Relaxed point defects in Na6S5Se (P321)

Each is one defect in a periodic cell, named by the atoms that it adds and removes. Nearby atoms may have rearranged, and its site needn't be the most stable one. Unless it was free, the lattice is the bulk crystal's, which may come from another functional.

Se in place of one S atom (Na36S29Se7, charge -3, atomic moments summing to 0.6 μB), relaxed in r2SCAN+rVV10:
72
Lattice="0 0 10.2248 11.6002 6.6974 0 0 13.3947 0" pbc="T T T"
Na 2.578 8.884 0.028
Na 6.49 11.192 0.011
Na 2.525 13.466 0.006
S 3.863 2.283 1.119
S 3.935 6.694 1.058
S 11.557 6.723 1.064
S 7.7 8.924 1.122
S 7.755 13.395 1.078
S 0.02 8.834 1.156
Se 3.8 11.24 1.226
Se 11.585 11.174 1.483
Se 7.826 17.806 1.759
Na 1.297 2.226 2.55
Na 5.168 8.899 2.515
Na 0.945 11.111 2.511
Na 5.293 13.592 2.497
Na 5.183 4.469 2.616
Na 1.355 6.709 2.582
Na 8.988 6.746 2.639
Na 8.965 11.14 2.578
Na 9.08 15.547 2.65
Se 2.593 13.289 3.907
S 2.623 4.448 4.026
S 6.325 6.87 3.987
S 10.319 8.893 4.042
S 2.548 8.95 4.05
S 6.44 11.186 4.054
S 10.322 13.363 4.056
S 6.44 15.598 4.125
S 10.202 17.847 4.215
Na 0.007 4.449 5.113
Na 3.839 6.702 5.087
Na 0.014 8.916 5.13
Na 7.738 8.94 5.095
Na 3.901 11.102 5.148
Na 0.008 13.37 5.146
Na 7.726 13.379 5.13
Na 3.856 15.608 5.116
Na 7.647 4.482 5.228
S 6.379 6.816 6.136
S 2.619 4.454 6.18
S 2.595 8.884 6.208
S 10.274 8.868 6.194
S 6.482 11.109 6.213
S 2.608 13.404 6.217
S 10.263 13.474 6.207
S 6.292 15.396 6.265
S 10.682 17.822 6.33
Na 9.078 6.588 7.542
Na 8.924 15.736 7.548
Na 1.215 2.263 7.642
Na 5.175 4.531 7.559
Na 1.265 6.639 7.641
Na 9.103 11.227 7.65
Na 5.125 8.843 7.681
Na 1.435 11.23 7.724
Na 5.201 13.283 7.704
S 7.67 4.531 8.404
S 0.017 4.467 8.767
Se 7.744 8.911 9.05
Se 3.937 15.632 9.049
S 3.851 6.695 9.136
S 3.91 11.13 9.15
Se 11.563 15.715 9.09
S 11.593 20.082 9.142
S 7.743 13.438 9.156
Na 6.719 16 10.124
Na 9.863 17.922 10.083
Na 2.423 4.499 10.205
Na 6.65 6.319 10.194
Na 10.406 9.068 10.192
Na 10.379 13.25 10.188

S in place of one Na atom (Na35S31Se6, charge +1), loosely relaxed in r2SCAN+rVV10:
72
Lattice="0 0 10.2248 11.6002 6.6974 0 0 13.3947 0" pbc="T T T"
Na 2.574 13.39 0.002
S 7.744 13.383 1.04
S 3.873 6.684 1.08
S 7.732 8.947 1.088
S 0.036 13.348 1.056
S 3.866 15.614 1.132
S 11.575 15.576 1.118
Se 7.735 4.469 1.225
Se 3.932 11.148 1.218
Se 11.58 11.167 1.186
Na 1.309 10.975 2.397
Na 8.998 15.458 2.444
Na 1.253 2.242 2.514
Na 9.041 6.907 2.524
Na 5.324 13.494 2.46
Na 5.068 4.463 2.569
Na 1.354 6.74 2.571
Na 5.219 8.823 2.569
Na 8.895 11.217 2.55
S 2.558 4.426 4.048
S 6.486 6.649 4.042
S 6.339 11.238 4.03
S 10.32 13.477 4.036
S 2.615 8.921 4.063
S 10.174 9.176 4.063
S 6.478 15.659 4.053
S 0.115 13.321 4.174
S 2.199 13.19 4.304
S 10.703 18.204 4.291
Na 3.882 6.669 5.141
Na 7.655 8.964 5.137
Na 11.598 11.234 5.125
Na 7.749 13.4 5.114
Na 3.91 2.287 5.177
Na 7.703 4.472 5.173
Na 0.069 8.87 5.19
Na 3.898 11.06 5.209
S 2.579 4.435 6.207
S 6.464 6.716 6.202
S 2.561 8.914 6.225
S 10.201 9.052 6.184
S 6.453 11.178 6.187
S 10.307 13.445 6.195
S 6.443 15.617 6.21
S 2.755 13.4 6.289
S 10.295 17.724 6.269
Na 1.117 2.202 7.597
Na 9.138 6.682 7.591
Na 9.071 11.236 7.615
Na 5.204 4.534 7.681
Na 1.336 6.609 7.667
Na 5.092 8.919 7.675
Na 1.34 11.271 7.707
Na 5.293 13.307 7.699
Na 8.919 15.54 7.696
Se 0.005 8.937 9.039
Se 7.753 8.92 9.005
Se 3.865 15.607 9.041
S 0.012 4.453 9.103
S 3.881 6.687 9.147
S 3.879 11.168 9.138
S 0.013 13.389 9.126
S 7.755 13.38 9.12
S 7.768 17.851 9.136
Na 2.587 4.481 10.214
Na 6.433 6.699 10.215
Na 2.608 8.884 10.204
Na 10.328 8.899 10.2
Na 6.486 11.161 10.19
Na 10.309 13.36 10.18
Na 6.462 15.608 10.195
Na 10.323 17.885 10.219

S in place of one Na atom (Na35S31Se6, charge -1), loosely relaxed in r2SCAN+rVV10:
72
Lattice="0 0 10.2248 11.6002 6.6974 0 0 13.3947 0" pbc="T T T"
Na 6.45 6.73 0.04
Na 2.563 8.869 0.036
Na 6.506 11.193 0.046
Na 10.337 13.274 0.08
S 11.565 19.981 1.035
S 3.89 6.707 1.128
S 7.772 8.964 1.149
S 7.781 13.395 1.104
S 3.935 15.574 1.07
S 11.572 15.573 1.13
Se 7.713 4.469 1.204
Se 3.851 11.173 1.196
Se 0.206 4.267 1.422
Na 1.446 1.829 2.345
Na 5.045 4.452 2.548
Na 9.014 6.778 2.59
Na 5.21 8.893 2.562
Na 1.174 11.118 2.579
Na 5.227 13.449 2.578
Na 9.028 15.611 2.597
Na 1.159 6.705 2.761
Na 9.176 11.218 2.81
S 2.619 13.295 4.029
S 6.379 15.694 4.031
S 10.264 17.941 4.031
S 0.687 3.685 4.086
S 6.369 6.662 4.061
S 10.062 8.869 4.13
S 2.545 8.989 4.065
S 6.417 11.206 4.05
S 10.201 13.573 4.056
S 2.628 4.666 4.225
Na 3.787 2.261 5.115
Na 7.715 4.485 5.107
Na 11.587 6.78 5.112
Na 3.868 11.164 5.143
Na 7.692 13.45 5.135
Na 11.546 15.687 5.136
Na 3.904 6.916 5.226
Na 7.576 8.953 5.153
S 6.445 6.736 6.216
S 10.08 8.792 6.241
S 2.493 9.002 6.227
S 6.423 11.195 6.21
S 2.547 13.46 6.177
S 10.241 13.513 6.191
S 6.374 15.651 6.185
S 10.299 17.884 6.186
S 2.885 4.614 6.302
Na 1.05 2.59 7.369
Na 9.226 11.214 7.543
Na 1.156 6.509 7.551
Na 1.301 11.248 7.644
Na 8.943 15.597 7.64
Na 5.306 4.56 7.679
Na 9.03 6.608 7.654
Na 5.087 8.954 7.725
Na 5.182 13.342 7.652
Se 3.871 2.263 8.988
Se 0 8.888 9.042
Se 7.771 8.935 9.06
S 3.877 11.147 9.119
S 11.58 11.195 9.145
S 7.753 17.848 9.126
S 11.58 20.079 9.107
S 3.909 6.696 9.193
S 7.751 13.389 9.167
Na 2.543 13.393 10.085
Na 2.57 4.501 10.174
Na 10.388 8.945 10.218
Na 6.484 15.58 10.21
Na 10.316 17.824 10.2

S in place of one Na atom (Na35S31Se6, charge -3), relaxed in r2SCAN+rVV10:
72
Lattice="0 0 10.2248 11.6002 6.6974 0 0 13.3947 0" pbc="T T T"
Na 6.432 6.709 0.012
Na 5.971 11.132 0.045
Na 2.748 9.313 0.071
S 0.146 13.464 0.935
S 3.829 6.754 1.047
S 3.967 2.37 1.148
S 7.687 13.358 1.068
S 11.566 15.656 1.123
S 7.723 8.874 1.167
Se 11.54 11.204 1.153
Se 7.785 17.866 1.178
Se 3.789 11.288 1.851
Na 1.424 2.281 2.28
Na 5.09 4.551 2.538
Na 1.309 6.83 2.524
Na 8.741 11.144 2.583
Na 5.131 13.525 2.642
Na 9.021 15.498 2.557
Na 9.386 6.703 2.702
Na 5.11 8.979 2.689
Na 1.152 11.329 2.813
S 2.559 4.522 3.99
S 6.416 6.677 4.035
S 10.044 9.067 4.016
S 10.27 13.312 4.003
S 6.441 15.679 4.019
S 10.153 17.656 3.995
S 2.493 8.857 4.082
S 0.962 13.877 4.115
S 6.306 11.223 4.166
S 2.867 13.231 4.579
Na 11.57 11.086 5.007
Na 3.896 2.345 5.106
Na 7.717 4.472 5.111
Na 3.824 6.688 5.107
Na 7.61 8.915 5.116
Na 7.719 13.393 5.119
Na 11.541 15.576 5.098
Na 3.959 10.941 5.614
S 2.53 4.469 6.146
S 10.154 8.994 6.142
S 10.29 17.804 6.128
S 6.383 6.646 6.194
S 2.42 8.727 6.231
S 10.309 13.381 6.158
S 6.497 15.641 6.175
S 6.727 11.131 6.288
S 2.986 13.742 6.621
Na 1.053 2.083 7.418
Na 9.114 6.673 7.502
Na 1.343 11.371 7.46
Na 9.126 11.198 7.636
Na 9.027 15.661 7.611
Na 5.147 4.416 7.668
Na 1.305 6.608 7.652
Na 5.074 8.825 7.682
Na 5.361 13.133 7.72
S 3.851 10.993 8.509
S 11.505 6.684 9.011
Se 0.075 8.928 9.042
S 0.014 4.448 9.072
S 3.878 6.621 9.128
Se 7.707 8.997 9.086
S 7.782 13.373 9.147
Se 3.798 15.464 9.057
S 7.721 17.847 9.092
Na 2.711 12.942 10.084
Na 2.592 4.452 10.161
Na 10.299 8.879 10.206
Na 10.281 13.436 10.217
Na 6.458 15.585 10.188
Na 10.381 17.913 10.199

S in place of one Na atom (Na35S31Se6, charge -2, atomic moments summing to 0.6 μB), loosely relaxed in r2SCAN+rVV10:
72
Lattice="0 0 10.2248 11.6002 6.6974 0 0 13.3947 0" pbc="T T T"
Na 6.458 6.709 0.026
Na 2.668 9.105 0.046
Na 10.375 17.929 0.001
Na 6.227 11.147 0.072
S 0.139 0.117 0.984
S 3.94 2.295 1.101
S 3.861 6.694 1.084
Se 11.551 11.261 1.141
S 7.694 13.373 1.083
S 11.578 15.667 1.126
S 7.749 8.906 1.152
Se 7.796 17.868 1.206
Se 3.809 11.17 1.617
Na 1.424 2.405 2.275
Na 5.113 4.48 2.57
Na 1.328 6.837 2.557
Na 5.175 8.888 2.621
Na 8.837 11.155 2.579
Na 5.156 13.459 2.6
Na 9.037 15.497 2.583
Na 9.397 6.704 2.766
Na 1.115 11.355 2.765
S 2.586 4.532 4.011
S 10.305 13.316 4.011
S 6.41 15.618 4.037
S 10.173 17.646 4.016
S 0.8 0.685 4.113
S 6.427 6.641 4.055
S 2.556 8.917 4.112
S 10 9.083 4.078
S 6.359 11.212 4.108
S 2.706 13.262 4.326
Na 3.84 2.241 5.133
Na 3.844 6.688 5.139
Na 7.569 8.907 5.149
Na 11.582 11.074 5.053
Na 7.726 13.385 5.121
Na 11.573 15.579 5.118
Na 7.712 17.829 5.119
Na 3.924 10.974 5.336
S 10.298 17.784 6.149
S 2.545 4.404 6.163
S 6.391 6.659 6.215
S 10.096 9.039 6.199
S 10.305 13.382 6.164
S 6.431 15.614 6.192
S 2.482 8.792 6.266
S 6.552 11.134 6.254
S 2.956 13.343 6.403
Na 1.086 1.921 7.313
Na 9.141 6.652 7.498
Na 1.287 6.596 7.645
Na 9.07 11.226 7.64
Na 1.343 11.281 7.572
Na 8.993 15.674 7.613
Na 5.171 4.48 7.664
Na 5.06 8.948 7.716
Na 5.337 13.227 7.722
S 3.878 11.134 8.856
Se 0.044 8.937 9.043
Se 3.837 15.541 9.024
S 11.552 20.056 9.046
S 0.005 4.449 9.063
S 7.729 4.463 9.118
Se 7.732 8.968 9.066
S 3.872 6.704 9.158
S 7.763 13.383 9.16
Na 2.588 4.48 10.126
Na 10.33 8.901 10.179
Na 2.652 13.183 10.185
Na 10.274 13.448 10.2
Na 6.475 15.609 10.209

S in place of one Se atom (Na36S31Se5, charge -4, atomic moments summing to 1.3 μB), relaxed in r2SCAN+rVV10:
72
Lattice="0 0 10.2248 11.6002 6.6974 0 0 13.3947 0" pbc="T T T"
Na 2.727 4.207 0.016
Na 6.548 6.934 0.025
Na 2.414 8.905 0.019
Na 10.08 8.933 0.04
Na 10.385 13.523 0.03
Na 2.71 13.688 0.041
Na 10.419 17.733 0.027
Na 6.593 10.962 0.057
Na 6.115 15.586 0.054
S 0.004 0.003 1.08
S 3.865 6.694 1.082
S 11.582 11.161 1.077
S 7.721 13.394 1.073
Se 3.868 11.187 1.155
Se 7.717 17.835 1.155
S 0.014 8.898 1.438
S 7.763 8.922 1.581
S 3.809 2.273 1.655
Na 1.284 6.693 2.534
Na 1.29 2.226 2.577
Na 5.065 4.425 2.616
Na 9.04 6.761 2.592
Na 5.233 8.884 2.593
Na 1.205 11.112 2.567
Na 8.981 11.141 2.56
Na 5.131 13.537 2.62
Na 9.107 15.559 2.559
S 2.509 4.538 4.047
S 6.389 6.59 4.023
S 2.649 8.913 4.018
S 10.38 8.935 4.035
S 6.354 11.296 3.984
S 2.482 13.245 3.988
S 10.287 13.31 4.018
S 6.638 15.65 3.972
S 10.261 17.922 4.02
Na 3.843 2.241 5.114
Na 3.855 6.697 5.112
Na 0.001 8.929 5.118
Na 7.741 8.919 5.09
Na 3.861 11.155 5.093
Na 11.59 11.164 5.119
Na -0.001 13.389 5.101
Na 7.736 13.397 5.088
Na 7.74 17.862 5.122
S 6.459 11.159 6.136
S 2.565 13.354 6.141
S 6.465 15.616 6.123
S 2.518 4.568 6.204
S 6.422 6.668 6.176
S 2.599 8.939 6.173
S 10.389 8.923 6.189
S 10.286 13.39 6.172
S 10.306 17.883 6.174
Na 1.253 2.237 7.643
Na 9.082 11.222 7.648
Na 5.212 13.295 7.638
Na 5.195 4.514 7.653
Na 1.316 6.65 7.681
Na 9.061 6.657 7.667
Na 5.078 8.94 7.652
Na 1.339 11.259 7.676
Na 8.899 15.648 7.68
Se 3.9 15.594 8.518
Se 7.723 8.956 8.61
Se 11.581 15.642 8.715
S 7.734 4.498 9.09
S 3.861 11.154 9.087
S 0.003 0.031 9.16
S 0.023 4.462 9.157
S 3.861 6.682 9.161
S 7.751 13.392 9.153

One interstitial Na atom (Na73S60Se12, charge +1), relaxed in r2SCAN+rVV10:
145
Lattice="11.6002 6.6974 0 0 13.3947 0 0 0 20.4495" pbc="T T T"
Na 6.397 6.7 -0.002
Na 2.586 8.917 0.001
Na 10.321 8.927 0.003
Na 6.563 11.006 0.024
Na 2.351 13.396 0.001
Na 5.157 13.395 -0.001
Na 10.267 13.396 -0.002
S 3.855 6.697 1.078
S 11.527 6.697 1.082
S 7.76 8.874 1.106
S 7.662 13.396 1.084
S 3.901 15.563 1.099
S 11.594 15.623 1.106
Se 7.758 4.524 1.211
Se 3.88 11.191 1.222
Se 11.599 11.169 1.199
Na 1.308 2.165 2.629
Na 5.081 4.478 2.625
Na 1.313 6.777 2.589
Na 9.052 6.778 2.616
Na 5.215 8.832 2.622
Na 8.956 11.127 2.637
Na 1.171 11.152 2.62
Na 9.083 15.586 2.627
Na 5.167 13.447 2.956
S 2.55 4.475 4.032
S 6.453 6.667 4.047
S 2.597 8.945 4.03
S 10.33 8.943 4.048
S 10.315 13.369 4.034
S 10.282 17.872 4.048
S 6.42 11.163 4.051
S 2.572 13.365 4.052
S 6.467 15.648 4.054
Na 0 4.466 5.126
Na 3.865 6.696 5.124
Na 0.001 8.928 5.125
Na 7.738 8.918 5.15
Na 3.852 2.257 5.171
Na 7.74 4.471 5.154
Na 11.59 6.696 5.152
Na 3.853 11.137 5.172
Na 7.759 13.394 5.171
S 2.591 4.459 6.187
S 6.443 6.719 6.2
S 2.553 8.914 6.185
S 10.292 8.925 6.202
S 6.464 11.145 6.203
S 2.584 13.419 6.203
S 10.324 13.418 6.189
S 6.42 15.616 6.206
S 10.335 17.838 6.201
Na 1.207 2.25 7.664
Na 5.206 4.535 7.662
Na 1.324 6.623 7.652
Na 9.056 6.621 7.663
Na 5.074 8.929 7.661
Na 1.337 11.225 7.663
Na 9.085 11.226 7.666
Na 5.188 13.318 7.672
Na 8.948 15.639 7.664
Se 3.871 2.236 9.028
Se 0.007 8.929 9.025
Se 7.737 8.933 9.026
S 0.009 4.469 9.117
S 3.871 6.698 9.146
S 3.87 11.16 9.114
S 0.007 13.397 9.145
S 7.742 13.396 9.145
S 7.737 17.859 9.116
Na 2.595 4.491 10.225
Na 6.43 6.698 10.224
Na 2.594 8.907 10.222
Na 10.328 8.91 10.224
Na 6.462 11.185 10.223
Na 2.561 13.396 10.224
Na 10.301 13.395 10.224
Na 6.462 15.608 10.224
Na 10.328 17.882 10.222
S 3.87 2.237 11.333
S 3.87 6.7 11.301
S 0.008 8.927 11.33
S 7.736 8.932 11.33
S 0.007 13.395 11.301
S 7.743 13.396 11.301
Se 0.007 4.468 11.422
Se 3.87 11.162 11.418
Se 7.738 17.859 11.421
Na 1.336 2.17 12.785
Na 5.074 4.465 12.786
Na 1.325 6.771 12.796
Na 9.057 6.774 12.785
Na 5.204 8.86 12.785
Na 1.206 11.143 12.783
Na 8.947 11.147 12.782
Na 5.191 13.471 12.774
Na 9.085 15.564 12.781
S 6.442 6.674 14.246
S 10.333 8.95 14.246
S 6.419 11.172 14.241
S 2.584 13.368 14.243
S 6.464 15.642 14.245
S 10.293 17.862 14.246
S 2.553 4.478 14.263
S 2.592 8.933 14.26
S 10.324 13.369 14.258
Na 3.853 2.255 15.278
Na 0.001 4.464 15.322
Na 7.739 4.475 15.296
Na 3.865 6.695 15.323
Na 11.588 6.697 15.294
Na 0.001 8.926 15.322
Na 7.737 8.922 15.293
Na 3.852 11.135 15.277
Na 7.759 13.392 15.277
S 2.597 4.449 16.418
S 6.453 6.725 16.399
S 2.551 8.917 16.415
S 10.281 8.917 16.399
S 6.466 11.14 16.393
S 2.571 13.422 16.394
S 10.316 13.419 16.413
S 6.421 15.624 16.396
S 10.33 17.845 16.399
Na 5.165 13.343 17.492
Na 1.171 2.243 17.826
Na 5.216 4.563 17.826
Na 9.051 6.617 17.831
Na 5.082 8.917 17.823
Na 1.31 11.23 17.819
Na 9.083 11.207 17.821
Na 8.957 15.662 17.809
Na 1.313 6.619 17.857
Se -0.001 8.925 19.247
Se 7.759 8.875 19.236
Se 3.88 15.601 19.226
S 7.76 4.523 19.341
S 3.902 11.229 19.349
S 11.595 11.167 19.34
S 3.855 6.702 19.369
S 11.529 6.698 19.366
S 7.663 13.396 19.364
Na 2.586 4.483 20.447
Na 6.563 15.787 20.423
Na 10.321 17.863 20.445
